Relaxed structures: P21/m HfTe3(001) on Fm-3m Rh2P(100)

2 cells of HfTe3(001) on 3 of Rh2P(100), with [010] along [011]; the film is strained by −1.1% and −1.2% in the plane and +0.8% along its normal. The learned potential PET-MAD placed the film on the substrate, for up to three pairs of terminations. DFT then relaxed up to 6 Å on each side of the interface, with the rest of the substrate held and the rest of the film rigid, and the same atoms of each slab alone.

The interface (8 Hf, 15 P, 30 Rh and 24 Te atoms), relaxed in r2SCAN+rVV10:
77
Lattice="3.8877 0 0 0 11.663 0 0 0 44.8" pbc="T T F"
P 1.945 1.945 6.723
P 1.945 5.833 6.723
P 1.945 9.72 6.723
Rh 1.946 0.001 7.931
Rh 0.001 1.944 7.932
Rh 1.946 3.889 7.931
Rh 0.001 5.831 7.932
Rh 1.946 7.776 7.931
Rh 0.001 9.719 7.932
P 0.001 0 9.317
P 0.001 3.888 9.317
P 0.001 7.776 9.317
Rh 1.943 -0.001 10.679
Rh 0 1.943 10.679
Rh 1.943 3.887 10.679
Rh 0 5.83 10.679
Rh 1.943 7.774 10.679
Rh 0 9.718 10.679
P 1.944 1.944 12.042
P 1.944 5.832 12.042
P 1.944 9.719 12.042
Rh 1.944 0 13.416
Rh 0 1.944 13.416
Rh 1.944 3.888 13.416
Rh 0 5.832 13.416
Rh 1.944 7.775 13.416
Rh 0 9.719 13.416
P 3.883 -0.001 14.789
P 3.887 3.885 14.775
P 3.887 7.783 14.782
Rh 1.942 3.9 16.137
Rh 3.881 5.837 16.125
Rh 1.932 11.66 16.145
Rh 3.874 1.95 16.183
Rh 1.941 7.771 16.17
Rh 3.874 9.716 16.169
P 1.929 1.97 17.536
P 1.933 5.847 17.522
P 1.904 9.678 17.564
Rh 1.929 3.9 18.819
Rh 3.88 5.827 18.785
Rh 1.876 0.017 18.856
Rh 3.88 2.041 18.929
Rh 1.89 7.768 18.929
Rh 3.827 9.691 18.889
Te 3.771 0.059 20.555
Te 0.867 5.888 21.224
Te 1.11 2.912 21.286
Te 0.9 8.798 21.285
Hf 2.883 7.338 22.927
Hf 3.033 1.572 23.027
Te 2.887 10.364 24.027
Te 2.899 4.485 24.079
Te 1.046 1.605 25.134
Te 0.932 7.43 25.079
Hf 0.964 4.531 26.27
Hf 0.964 10.362 26.27
Te 2.91 3.092 27.927
Te 2.91 8.924 27.927
Te 2.904 0.115 27.954
Te 2.904 5.947 27.954
Te 0.959 1.603 31.338
Te 0.959 7.434 31.338
Te 0.966 4.445 31.394
Te 0.966 10.277 31.394
Hf 2.907 3.003 33.04
Hf 2.907 8.835 33.04
Te 2.907 0.097 34.223
Te 2.907 5.929 34.223
Te 0.964 3.006 35.242
Te 0.964 8.838 35.242
Hf 0.964 0.099 36.419
Hf 0.964 5.93 36.419
Te 2.906 1.517 38.092
Te 2.911 4.507 38.096
Te 2.906 7.348 38.092
Te 2.911 10.338 38.096

The strained slab of P21/m HfTe3(001) alone (8 Hf and 24 Te atoms), relaxed in r2SCAN+rVV10:
32
Lattice="3.8877 0 0 0 11.663 0 0 0 30.24" pbc="T T F"
Te 0.933 0.212 6.659
Te 0.931 3.004 6.674
Te 0.933 6.044 6.659
Te 0.931 8.836 6.674
Hf 2.876 1.605 8.391
Hf 2.876 7.436 8.391
Te 2.876 4.523 9.551
Te 2.876 10.355 9.551
Te 0.932 1.605 10.568
Te 0.932 7.437 10.568
Hf 0.932 4.524 11.742
Hf 0.932 10.355 11.742
Te 2.872 0.108 13.426
Te 2.879 3.085 13.399
Te 2.872 5.94 13.426
Te 2.879 8.917 13.399
Te 0.928 1.596 16.81
Te 0.928 7.428 16.81
Te 0.935 4.438 16.866
Te 0.935 10.27 16.866
Hf 2.876 2.996 18.512
Hf 2.876 8.828 18.512
Te 2.876 0.09 19.695
Te 2.876 5.922 19.695
Te 0.932 2.999 20.714
Te 0.932 8.831 20.714
Hf 0.933 0.092 21.891
Hf 0.933 5.923 21.891
Te 2.875 1.51 23.564
Te 2.88 4.5 23.568
Te 2.875 7.341 23.564
Te 2.88 10.331 23.568
